Relaxed point defects in Ba2CaIrO6 (Fm-3m)

Each is one defect in a periodic cell, named by the atoms that it adds and removes. Nearby atoms may have rearranged, and its site needn't be the most stable one. Unless it was free, the lattice is the bulk crystal's, which may come from another functional.

One interstitial H atom (Ba8Ca4HIr4O24, net moment 0.7 μB), relaxed in r2SCAN with the lattice free:
41
Lattice="-0.0181 8.3755 -0.0007 4.1903 4.178 8.3861 16.7978 -0.0377 16.7728" pbc="T T T"
Ir 0.003 4.186 0.012
O 4.003 2.199 4.189
Ir 4.15 4.163 4.188
O 2.251 4.342 4.187
O 4.224 4.155 6.098
Ba 6.311 2.046 6.317
Ba 6.29 6.356 6.417
O 4.206 8.359 6.466
O 8.339 2.234 8.376
Ca 4.216 4.176 8.366
O 6.472 4.237 8.383
O 6.134 8.301 8.404
O 4.263 10.294 8.388
O 8.414 4.164 10.296
Ba 6.318 6.224 10.498
Ba 6.293 10.451 10.464
O 8.417 8.33 10.664
O 12.315 2.176 12.574
Ir 12.569 4.113 12.574
O 10.658 4.342 12.574
O 10.391 8.213 12.577
H 10.572 9.167 12.57
O 8.618 10.28 12.572
Ca 8.381 12.514 12.574
O 12.58 4.122 14.508
O 12.585 8.334 14.83
O 14.533 8.283 16.744
O 16.738 2.215 16.774
Ca 12.615 4.157 16.783
O 14.871 4.219 16.764
Ir 12.592 8.345 16.75
O 12.662 10.276 16.759
O 16.793 4.138 18.704
Ba 14.689 6.339 18.73
Ba 14.692 10.404 18.832
O 16.771 8.3 19.027
Ca 16.907 4.095 20.961
O 18.69 8.093 20.961
O 16.959 10.222 20.96
Ba 18.907 10.383 23.036
Ba 18.9 6.235 23.071
